Relaxed structures: W3Re on amorphous SiO2

The learned potential PET-MAD made the oxide and the electrode by melting and quenching. DFT then relaxed the atoms toward forces of 0.1 eV/Å.

A periodic stack of oxide and electrode (O68Re20Si34W58), relaxed in r2SCAN:
180
Lattice="10.5 0 0 0 10.5 0 0 0 25.1745" pbc="T T T"
O 9.335 2.948 0.243
O 6.226 3.427 0.268
Si 3.93 5.955 0.257
Si 6.692 4.962 0.377
O 7.842 10.282 0.586
Si 0.431 7.153 0.729
O 5.344 9.62 0.724
O 3.125 4.638 0.772
O 0.714 5.55 0.838
O 5.441 5.868 0.793
O 3.301 7.326 0.791
O 9.335 7.364 0.929
Si 4.023 0.032 1.128
O 1.112 2.93 1.385
O 7.899 5.162 1.418
Si 1.697 4.449 1.515
Si 10.047 2.537 1.621
O 9.757 0.963 1.975
O 4.277 1.377 1.998
Si 8.528 6.507 2.029
O 1.173 7.905 1.97
Si 8.256 0.298 2.075
Si 2.78 8.07 2.12
O 3.125 9.632 2.118
O 7.287 1.526 2.464
O 7.274 7.348 2.581
O 9.478 3.464 2.836
O 1.827 4.694 3.115
O 9.594 6.253 3.232
O 5.593 3.319 3.307
O 8.068 9.701 3.271
Si 4.425 2.115 3.436
O 3.54 7.393 3.356
Si 6.736 2.214 3.818
Si 7.35 8.347 3.843
O 2.963 2.494 4.015
O 5.498 1.272 4.436
Si 1.97 3.748 4.429
O 5.84 8.471 4.408
Si 9.35 3.531 4.45
Si 4.5 7.546 4.646
O 8.038 2.559 4.749
Si 9.398 6.43 4.836
O 0.43 3.299 4.923
O 8.307 7.646 4.99
O 4.937 6.047 5.077
O 8.779 4.911 5.208
O 2.768 4.574 5.561
O 0.24 6.546 5.694
O 3.599 8.28 5.769
Si 4.364 4.859 6.073
Re 2.746 7.882 7.393
W 5.404 3.052 7.521
W 0.618 6.139 7.623
W 8.217 5.183 7.737
W 0.697 9.195 8.026
W 6.643 8.025 8.155
W 10.175 3.306 8.277
W 3.181 5.547 8.428
Re 5.75 5.454 8.403
W 9.14 7.443 8.701
W 5.838 0.498 8.771
Re 1.123 1.353 8.756
Re 3.609 1.986 9.041
W 7.569 3.083 8.967
Re 2.856 9.892 9.249
W 9.011 10.342 9.25
W 4.501 7.973 9.529
W 1.737 3.88 9.922
W 1.467 7.274 9.904
W 9.794 5.054 10.241
W 5.152 3.616 10.297
W 7.073 8.888 10.432
W 7.13 6.103 10.491
W 9.887 2.101 10.692
W 0.693 9.955 10.667
Re 7.153 1.282 10.784
Re 3.652 5.949 10.95
Re 4.726 10.458 10.96
W 9.646 7.685 11.186
W 2.547 1.481 11.463
W 7.832 3.771 11.704
W 2.635 8.618 11.922
W 9.031 10.151 12.082
W 1.227 5.957 12.325
W 5.106 7.941 12.389
W 3.111 3.85 12.462
Re 5.684 5.15 12.561
W 5.369 2.342 12.669
Re 0.396 3.318 12.777
W 6.566 10.258 12.911
W 7.631 7.743 13.026
W 9.255 5.52 13.114
W 1.031 0.108 13.334
W 8.505 1.938 13.365
Re 10.314 8.243 13.627
W 3.99 10.223 13.75
W 3.396 6.213 13.778
W 2.874 1.954 14.342
W 7.211 4.101 14.453
Re 2.446 8.401 14.66
W 5.77 6.505 14.921
W 8.605 10.117 14.898
Re 5.949 1.421 14.961
W 0.135 1.825 15.094
W 4.596 3.931 15.063
W 1.942 4.233 15.097
Re 6.325 9.014 15.223
W 0.783 6.491 15.344
W 8.449 6.994 15.414
W 9.715 4.306 15.63
Re 1.967 0.045 16.237
Re 10.484 9.043 16.22
W 8.143 2.193 16.254
W 3.633 6.366 16.538
W 4.136 9.117 16.572
Re 4.056 1.418 16.685
W 7.22 5.006 16.974
Re 6.594 0.192 17.213
W 1.318 2.389 17.225
W 3.639 3.962 17.476
W 5.976 7.326 17.505
W 1.704 7.73 17.511
Re 8.165 8.804 17.474
W 6.07 2.752 17.621
W 9.518 6.514 17.623
W 9.856 0.739 17.688
Re 1.256 5.14 17.728
W 9.245 3.626 18.139
O 6.451 1.285 19.067
O 8.951 1.874 19.378
O 6.326 7.063 19.685
Si 7.217 8.554 19.709
Si 0.689 1.456 19.886
O 2.318 1.188 20.141
Si 7.569 1.629 20.204
O 1.624 5.281 20.186
O 4.613 2.453 20.522
O 0.391 2.992 20.586
O 6.058 9.474 20.596
O 7.117 3.049 20.854
O 5.264 4.946 20.885
O 0.039 0.406 20.98
Si 6.231 6.223 21.082
Si 3.326 1.792 21.23
O 8.11 8.488 21.156
Si 5.619 3.434 21.314
Si 1.413 4.001 21.305
O 7.761 0.626 21.459
O 7.68 5.67 21.54
Si 1.611 6.386 21.465
O 3.076 7.026 21.539
O 0.568 7.586 21.724
Si 7.145 9.656 21.824
O 2.595 3.087 21.906
O 5.601 7.198 22.207
O 3.844 0.754 22.351
O 1.213 5.143 22.476
Si 0.115 0.23 22.574
Si 4.091 7.329 22.763
O 5.428 3.231 22.91
Si 8.366 5.509 22.997
O 1.589 10.258 23.003
O 9.308 4.184 23.072
Si 10.292 7.938 23.127
O 9.723 9.463 23.08
O 10.262 1.642 23.3
O 9.143 6.853 23.342
O 3.812 8.806 23.344
O 6.79 9.529 23.415
Si 3.127 10.273 23.426
O 7.732 2.213 23.58
Si 9.214 2.748 23.825
O 3.881 6.13 23.829
Si 6.254 2.533 24.106
O 7.176 5.378 24.07
O 0.782 7.749 24.427
O 5.718 1.093 24.529
O 3.192 0.318 24.943
Si 6.48 10.201 24.871

A periodic stack of oxide and electrode (O68Re20Si34W58), relaxed in r2SCAN:
180
Lattice="10.5 0 0 0 10.5 0 0 0 27.2913" pbc="T T T"
Si 6.928 9.011 0.207
O 1.524 7.435 0.407
O 6.38 7.508 0.463
O 5.07 5.157 0.57
Si 2.891 8.259 0.711
Si 4.733 3.641 1.025
O 8.743 3.688 1.175
Si 10.136 4.53 1.271
Si 5.391 6.561 1.319
O 6.139 2.964 1.427
O 0.98 3.63 1.386
O 3.968 7.321 1.477
O 2.705 9.585 1.601
O 7.292 9.752 1.58
Si 7.577 3.091 2.149
O 3.592 3.652 2.185
O 2.034 1.494 2.366
Si 2.079 3.1 2.455
O 8.023 1.618 2.581
O 9.987 5.414 2.599
O 6.143 6.23 2.715
Si 7.971 0.033 2.805
Si 2.542 0.052 2.873
O 9.496 10.067 3.016
O 7.361 4.005 3.472
O 10.384 7.704 3.641
O 3.923 0.283 3.713
O 1.465 9.852 3.844
O 1.645 3.64 3.909
Si 6.891 5.48 3.947
Si 9.841 6.228 3.97
Si 10.482 9.259 4.003
O 7.104 10.192 4.121
O 8.262 6.241 4.407
O 4.598 7.651 4.691
O 5.772 5.359 5.146
O 0.335 5.578 5.08
Si 1.638 4.624 5.174
O 3.052 5.437 5.226
Si 3.995 0.608 5.312
Si 4.427 6.216 5.474
O 10.068 9.415 5.548
O 2.861 1.686 5.636
Si 6.833 10.479 5.68
O 5.548 1.042 5.752
Si 4.754 8.492 6.109
O 3.709 9.711 6.106
O 0.306 1.394 6.33
O 6.254 9.085 6.322
O 8.201 0.487 6.386
O 1.534 3.736 6.547
Si 9.814 0.122 6.579
Si 1.788 2.018 6.891
O 4.391 7.085 6.956
O 10.13 10.129 8.098
W 5.236 2.255 8.325
W 1.867 4.392 8.631
Re 2.909 1.866 9.022
W 3.172 7.272 9.05
W 9.572 1.349 9.207
Re 8.709 5.626 9.234
W 7.614 3.178 9.285
Re 0.641 6.71 9.318
W 1.796 9.557 9.363
W 4.332 10.141 9.441
W 4.34 4.691 9.526
W 6.931 0.267 9.693
Re 10.339 3.843 9.912
W 9.637 9.179 10.141
W 6.43 6.56 10.268
W 5.303 2.346 10.81
W 2.483 3.222 11.225
W 2.082 5.894 11.231
W 4.321 8.033 11.199
W 0.397 1.123 11.285
W 9.322 6.774 11.394
W 3.015 0.53 11.49
Re 8.131 1.419 11.486
Re 7.551 4.278 11.465
W 7.369 8.816 11.566
W 1.522 8.552 11.747
W 4.714 4.684 12.063
W 5.474 0.204 12.317
Re 0.049 3.75 12.38
W 6.521 6.388 12.847
W 9.866 9.674 12.771
W 0.458 6.354 13.445
Re 4.041 2.276 13.549
W 3.32 6.869 13.523
W 6.711 2.659 13.583
Re 2.355 4.348 13.641
Re 3.236 9.745 13.707
Re 8.601 5.014 13.776
Re 5.655 8.605 13.835
W 1.571 1.494 13.857
W 9.366 2.019 13.85
W 7.526 10.482 13.907
W 8.518 7.846 14.176
W 4.824 4.92 14.707
W 1.266 8.436 14.719
Re 0.256 4.164 15.082
W 4.604 0.395 15.532
W 9.777 9.952 15.523
Re 6.887 6.497 15.703
W 3.984 7.894 15.89
W 5.52 2.716 16.04
W 7.937 4 15.991
W 2.747 2.984 16.069
W 2.3 5.809 16.113
Re 6.662 9.249 16.149
Re 0.107 1.948 16.25
W 9.895 6.482 16.173
Re 2.135 0.088 16.319
W 7.907 1.31 16.264
W 5.027 5.099 17.249
W 1.189 8.37 17.509
Re 0.136 4.349 17.66
W 8.488 8.238 17.656
W 4.218 9.583 17.986
W 6.673 0.252 18.136
W 8.102 5.492 18.149
Re 6.025 7.582 18.114
W 9.979 10.364 18.131
W 3.941 1.822 18.259
W 9.062 2.377 18.428
W 6.593 3.057 18.434
W 1.356 2.017 18.491
W 3.503 7.021 18.554
W 2.822 4.488 18.739
W 0.9 6.28 18.924
Re 2.049 10.133 19.169
W 5.7 5.488 19.66
Si 9.632 8.587 19.856
W 4.86 3.214 20.216
O 7.796 5.613 20.276
O 10.135 6.998 20.479
O 0.605 2.235 21.083
O 1.983 10.312 21.136
Si 9.079 5.923 21.181
O 10.159 4.738 21.389
O 9.217 9.024 21.393
O 8.647 2.749 21.914
Si 1.27 0.962 21.953
Si 10.171 3.254 21.966
O 6.007 2.624 22.276
O 7.787 0.341 22.485
Si 7.505 1.891 22.635
O 8.488 6.36 22.619
Si 9.159 9.955 22.675
O 10.487 0.388 22.807
O 2.31 1.804 22.914
O 5.904 7.128 22.951
O 3.06 7.166 23.224
O 0.272 3.296 23.486
O 2.612 4.51 23.482
Si 7.183 6.317 23.564
Si 1.855 3.095 23.805
Si 6.088 3.318 23.846
O 6.628 4.815 23.806
Si 4.576 7.444 23.836
O 8.982 9.134 24.044
O 7.334 2.325 24.215
Si 2.844 5.9 24.289
O 4.807 8.925 24.429
O 4.763 3.07 24.679
O 4.35 6.197 24.926
O 7.69 6.996 24.943
O 2.251 2.711 25.328
Si 8.793 8.147 25.294
O 3.926 0.672 25.49
O 1.747 5.98 25.463
Si 3.768 2.255 25.681
O 10.231 7.543 25.683
Si 4.483 9.7 25.812
Si 0.716 6.612 26.544
O 3.4 8.77 26.558
O 8.247 8.948 26.582
O 5.793 9.872 26.735
O 4.104 2.721 27.163
O 10.326 5.463 27.256

A periodic stack of oxide and electrode (O68Re20Si34W58), relaxed in r2SCAN:
180
Lattice="10.5 0 0 0 10.5 0 0 0 27.98" pbc="T T T"
O 4.983 8.276 0.023
Si 8.887 7.279 0.85
O 7.35 7.799 0.834
O 2.456 10.429 1.126
Si 6.041 8.7 1.168
O 6.132 10.35 1.216
Si 5.162 1.144 1.282
O 9.674 8.555 1.403
O 5.734 2.648 1.716
O 9.206 5.997 1.786
O 0.194 0.224 2.111
O 1.393 5.821 2.194
O 3.335 3.944 2.254
Si 1.763 0.413 2.521
O 4.043 1.305 2.548
Si 9.671 9.608 2.593
O 5.567 8.349 2.661
Si 4.459 2.902 2.771
Si 10.381 5.474 2.764
O 10.291 3.865 2.92
Si 2.775 5.336 2.911
O 4.052 6.316 2.884
O 8.249 10.281 3.034
O 1.493 1.867 3.275
Si 5.126 7.213 3.706
O 2.334 9.897 3.67
Si 0.179 2.638 3.904
O 10.238 8.905 3.926
O 9.281 1.855 4.216
O 10.129 6.16 4.202
O 4.773 3.323 4.302
O 6.459 6.439 4.267
Si 8.177 0.662 4.417
O 2.351 5.168 4.459
O 6.621 1.095 4.694
O 4.416 7.816 5.006
O 3.697 0.857 5.286
O 0.76 3.217 5.316
Si 2.48 10.238 5.252
Si 10.139 9.368 5.474
O 8.764 10.235 5.638
Si 5.307 0.845 5.685
Si 1.692 4.46 5.748
Si 9.907 6.38 5.784
O 0.915 10.374 5.771
Si 4.735 3.658 5.897
Si 6.767 6.13 5.852
O 8.368 5.881 6.099
O 5.792 4.837 6.171
O 10.082 7.94 6.249
O 5.562 9.883 6.266
O 3.145 3.885 6.412
O 2.986 9.134 6.359
O 0.679 5.553 6.475
Si 4.669 8.483 6.505
O 5.334 2.267 6.604
O 6.253 7.386 6.758
W 2.645 8.997 8.458
Re 2.572 3.759 8.661
W 5.746 2.758 8.825
W 5.68 7.827 8.789
W 1.611 0.801 9.313
Re 8.909 1.907 9.262
W 1.571 6.082 9.286
W 4.71 5.095 9.472
Re 4.579 10.245 9.65
W 7.73 4.166 9.814
W 7.701 9.275 9.865
Re 0.428 3.267 9.966
Re 0.668 8.44 10.09
W 3.712 2.268 10.304
W 3.632 7.492 10.383
W 6.765 1.246 10.561
Re 6.784 6.466 10.692
W 9.88 0.289 10.856
W 9.934 5.629 10.903
W 2.565 4.719 11.292
W 2.529 9.958 11.292
Re 5.768 3.723 11.626
Re 5.761 8.96 11.575
Re 8.765 8.016 11.771
Re 8.845 2.798 11.896
W 1.464 1.858 12.098
W 1.444 7.105 12.148
W 4.703 6.103 12.411
W 4.701 0.859 12.456
W 7.869 5.181 12.707
W 7.864 10.418 12.743
Re 0.436 4.24 12.938
W 0.446 9.483 13.073
W 3.582 3.257 13.275
W 3.584 8.474 13.302
W 6.782 2.285 13.543
W 6.797 7.56 13.636
W 9.931 1.353 13.878
W 9.936 6.603 13.941
W 2.546 0.404 14.212
W 2.543 5.666 14.209
Re 5.731 9.941 14.448
Re 5.73 4.723 14.453
W 8.861 8.974 14.743
W 8.9 3.746 14.812
W 1.494 2.781 15.081
Re 1.458 8.047 15.066
W 4.643 7.139 15.3
W 4.672 1.862 15.361
W 7.826 0.86 15.652
W 7.853 6.13 15.666
W 0.473 5.186 15.908
W 0.457 10.437 16.082
W 3.539 4.287 16.182
W 3.595 9.49 16.21
W 6.825 3.297 16.449
Re 6.827 8.499 16.599
W 9.968 2.411 16.904
Re 9.879 7.611 16.92
W 2.558 1.406 17.197
W 2.555 6.672 17.191
W 5.69 5.708 17.326
W 5.712 0.42 17.446
Re 8.735 10.154 17.579
Re 8.912 4.801 17.809
W 1.537 3.82 18.033
W 1.675 9.044 17.976
W 4.713 2.975 18.194
W 4.674 8.076 18.223
W 7.763 2.009 18.452
W 7.837 7.26 18.552
W 0.411 6.312 18.729
W 3.575 5.23 19.118
W 3.707 10.483 19.058
Re 6.751 4.422 19.219
Re 3.107 2.309 19.911
W 5.621 1.676 20.037
W 5.721 6.651 19.975
O 7.45 7.909 20.595
Si 0.4 7.832 20.865
O 0.235 9.529 20.975
O 1.98 7.776 21.526
O 2.872 5.321 21.869
O 4.787 6.934 22.044
Si 8.048 7.438 22.023
O 9.668 7.432 22.035
O 0.607 1.469 22.128
O 7.34 5.914 22.195
Si 3.075 6.902 22.252
Si 0.235 10.375 22.339
O 2.81 2.86 22.423
O 5.207 4.298 22.584
Si 3.6 4.221 22.836
Si 5.84 5.783 22.781
Si 1.353 2.499 23.127
O 7.29 8.203 23.301
O 9.376 10.234 23.301
O 0.567 3.88 23.559
O 1.157 9.725 23.57
O 2.828 7.072 23.845
O 5.833 6.247 24.322
O 3.463 4.636 24.406
O 1.742 1.783 24.513
Si 10.331 9.699 24.554
Si 6.541 7.685 24.664
Si 0.261 4.487 25.073
O 9.505 5.531 25.116
Si 2.869 6.022 25.079
O 10.061 8.239 25.185
O 5.393 8.602 25.366
O 1.447 5.468 25.619
O 10.372 0.365 25.706
Si 9.235 6.991 25.823
O 7.674 7.38 25.751
Si 0.843 1.669 25.855
O 0.098 3.132 25.999
O 3.584 6.868 26.27
Si 4.281 8.327 26.548
O 3.204 9.559 26.654
O 1.864 1.387 27.057
O 9.51 6.884 27.4
Si 2.953 0.348 27.63
O 4.356 1.15 27.855
